Relaxed crystal structures

Rb2Mg3SiAs4 (C222), relaxed in r2SCAN:
{"group": "C222", "cell": {"a": 6.093, "b": 14.643, "c": 6.094}, "sites": [["Rb", "4k", 0.25, 0.25, 0.2553], ["Mg", "2a", 0, 0, 0], ["Mg", "2b", 0, 0.5, 0], ["Mg", "2c", 0.5, 0, 0.5], ["Si", "2d", 0, 0, 0.5], ["As", "8l", 0.2265, 0.0996, 0.7266]]}

BaMgZnAs2 (I-4m2), relaxed in r2SCAN:
{"group": "I-4m2", "cell": {"a": 4.205, "c": 13.757}, "sites": [["Ba", "2a", 0, 0, 0], ["Mg", "2c", 0, 0.5, 0.25], ["Zn", "2d", 0, 0.5, 0.75], ["As", "4e", 0, 0, 0.3629]]}

LiBaAlAs2 (I-4m2), relaxed in r2SCAN:
{"group": "I-4m2", "cell": {"a": 4.113, "c": 13.61}, "sites": [["Ba", "2a", 0, 0, 0], ["Li", "2c", 0, 0.5, 0.25], ["Al", "2d", 0, 0.5, 0.75], ["As", "4e", 0, 0, 0.359]]}

BaMgZnAs2 (Cmme), relaxed in r2SCAN:
{"group": "Cmme", "cell": {"a": 6.007, "b": 13.732, "c": 5.93}, "sites": [["Ba", "4g", 0, 0.25, 0.2584], ["Mg", "4a", 0.25, 0, 0], ["Zn", "4b", 0.25, 0, 0.5], ["As", "8m", 0, 0.1121, 0.741]]}

BaMgCdAs2 (I-4m2), relaxed in r2SCAN:
{"group": "I-4m2", "cell": {"a": 4.328, "c": 13.988}, "sites": [["Ba", "2a", 0, 0, 0], ["Mg", "2c", 0, 0.5, 0.25], ["Cd", "2d", 0, 0.5, 0.75], ["As", "4e", 0, 0, 0.3684]]}

LiBaInAs2 (I-4m2), relaxed in r2SCAN:
{"group": "I-4m2", "cell": {"a": 4.261, "c": 13.914}, "sites": [["Ba", "2a", 0, 0, 0], ["Li", "2c", 0, 0.5, 0.25], ["In", "2d", 0, 0.5, 0.75], ["As", "4e", 0, 0, 0.3685]]}

BaMgZnAs2 (P42/mmc), relaxed in r2SCAN:
{"group": "P4_2/mmc", "cell": {"a": 4.204, "c": 13.764}, "sites": [["Ba", "2c", 0, 0.5, 0], ["Mg", "2e", 0, 0, 0.25], ["Zn", "2f", 0.5, 0.5, 0.25], ["As", "4i", 0, 0.5, 0.3629]]}
